Relaxed structures from a DFT study of the reaction Ga(CH3)3(g) → Ga(CH3)2* + CH3* (dissociative adsorption; Ga(CH3)2 goes to the As atom and CH3 to the Ga atom) at the two atoms of one dimer (bare Ga and bare As) on clean GaAs(001)-c(4×4)α

They can include metastable forms and reference structures, such as a clean host or a free molecule. Learned potentials proposed many of the starting structures, and made any amorphous part.

A slab (As35C3Ga28H21), relaxed in r2SCAN+rVV10 with the first 28 atoms held:
87
Lattice="11.2954 0 0 0 11.2954 0 0 0 27.5" pbc="T T F"
H 0.589 0.589 6
H 6.237 0.589 6
H 2.235 2.235 6
H 7.882 2.235 6
H 5.058 5.058 6
H 10.706 5.058 6
H 0.589 6.237 6
H 6.237 6.237 6
H 2.235 7.882 6
H 7.882 7.882 6
H 5.058 10.706 6
H 10.706 10.706 6
As 1.412 1.412 6.994
As 7.06 1.412 6.994
As 4.236 4.236 6.994
As 9.883 4.236 6.994
As 1.412 7.06 6.994
As 7.06 7.06 6.994
As 4.236 9.883 6.994
As 9.883 9.883 6.994
Ga 2.824 0 8.406
Ga 8.472 0 8.406
Ga 0 2.824 8.406
Ga 5.648 2.824 8.406
Ga 2.824 5.648 8.406
Ga 8.472 5.648 8.406
Ga 0 8.472 8.406
Ga 5.648 8.472 8.406
As 9.876 1.435 9.813
As 4.234 1.459 9.821
As 1.46 4.233 9.821
As 7.095 4.207 9.813
As 4.208 7.095 9.813
As 9.883 7.108 9.823
As 1.436 9.876 9.813
As 7.106 9.884 9.824
Ga 0.026 0.026 11.221
Ga 5.698 0.05 11.208
Ga 5.621 5.622 11.173
Ga 0.05 5.699 11.205
Ga 2.906 2.905 11.273
Ga 8.551 2.88 11.254
Ga 2.883 8.552 11.254
Ga 8.598 8.599 11.268
As 7.086 7.088 12.465
As 1.461 1.462 12.591
As 10.018 4.232 12.627
As 4.229 10.019 12.632
As 7.128 1.461 12.657
As 1.464 7.126 12.654
As 4.278 4.278 12.757
As 9.973 9.974 12.77
Ga 8.477 5.65 13.827
Ga 5.651 8.48 13.829
Ga 2.83 0.156 14.123
Ga 5.638 2.732 14.129
Ga 0.153 2.836 14.117
Ga 2.732 5.636 14.129
Ga 8.668 0.269 14.165
Ga 0.271 8.667 14.159
As 9.895 7.083 15.245
As 7.087 9.887 15.255
As 7.147 4.289 15.469
As 4.29 7.145 15.466
As 10.187 1.397 15.71
As 4.222 1.473 15.667
As 1.472 4.221 15.667
As 1.392 10.18 15.715
Ga 9.36 3.583 16.16
Ga 6.473 6.474 16.174
Ga 3.582 9.354 16.16
As 8.188 8.173 16.698
As 10.915 5.418 16.802
As 5.412 10.914 16.8
H 8.05 0.029 18.437
H 9.783 10.972 18.564
C 8.812 10.831 19.043
H 5.829 8.847 19.091
H 10.803 7.911 19.262
Ga 8.427 8.92 19.345
H 6.452 7.243 19.536
C 6.568 8.318 19.697
H 9.653 6.672 19.791
C 9.91 7.73 19.864
H 8.844 0.048 20.01
H 6.322 8.514 20.745
H 10.175 7.933 20.907
